Ba3SiF2 (Immm)

Ba3SiF2 was derived from Ba3SiCl2 (Immm; itself a constructed crystal) by replacing Cl by F.

r2SCAN: meta-GGA DFT (VASP), gave the structure
HSE06: hybrid DFT (VASP), at the r2SCAN geometry
PBEsol: plane-wave DFT (VASP), relaxed for itself
PET-MAD-S 1.6: machine-learned potential, relaxed for itself

Computing times, on virtual CPUs of a shared Intel Xeon server
Method | k-points | One run
r2SCAN (VASP) | 8×8×8 | not given
r2SCAN (GPAW) | 8×8×8 | 8.9 min on 8 CPUs
PBEsol (VASP) | 8×8×8 | not given
HSE06 (VASP) | 8×8×8 | not given
PET-MAD-S 1.6 | n/a | under 1 s on 1 CPU
One run is the wall time to compute the 6-atom cell from scratch, at fixed geometry with those k-points, plus any analysis of its bands, orbitals and charges, which differs between methods. HSE06 (VASP) takes its exact exchange from every second k-point along each axis.

A machine-learned potential finds that this structure, once disturbed, distorts and gains at least 124 meV per atom. HSE06 tends to make a metal's bands too wide and its moments too large, so a GGA is often nearer to measurement. The density of states is a broadened average over interpolated bands, and can be 20% or more from the value at the Fermi level itself.

Orthorhombic, Immm (No. 71), with a = 4.358 Å, b = 6.341 Å, c = 12.302 Å
Si 2d (0, 1/2, 0)
F 4j (1/2, 0, 0.1609)
Ba 2a (0, 0, 0), 4i (0, 0, 0.3129)

Formation energy (eV/atom): r2SCAN gives −2.079, PBEsol gives −1.909, PET-MAD-S 1.6 gives −2.074
Volume per atom (Å³): r2SCAN gives 28.33, PBEsol gives 27.00, PET-MAD-S 1.6 gives 28.36
Density of states at E_F (states/eV per atom): r2SCAN gives 0.27, HSE06 gives 0.20, PBEsol gives 0.29

It has no band gap in r2SCAN, and the states at the Fermi level are mainly Si p and Ba d. It has none in HSE06 either.

At 0 K, PET-MAD-S 1.6 finds it unstable, with imaginary vibration at the zone centre (down to 84i cm⁻¹).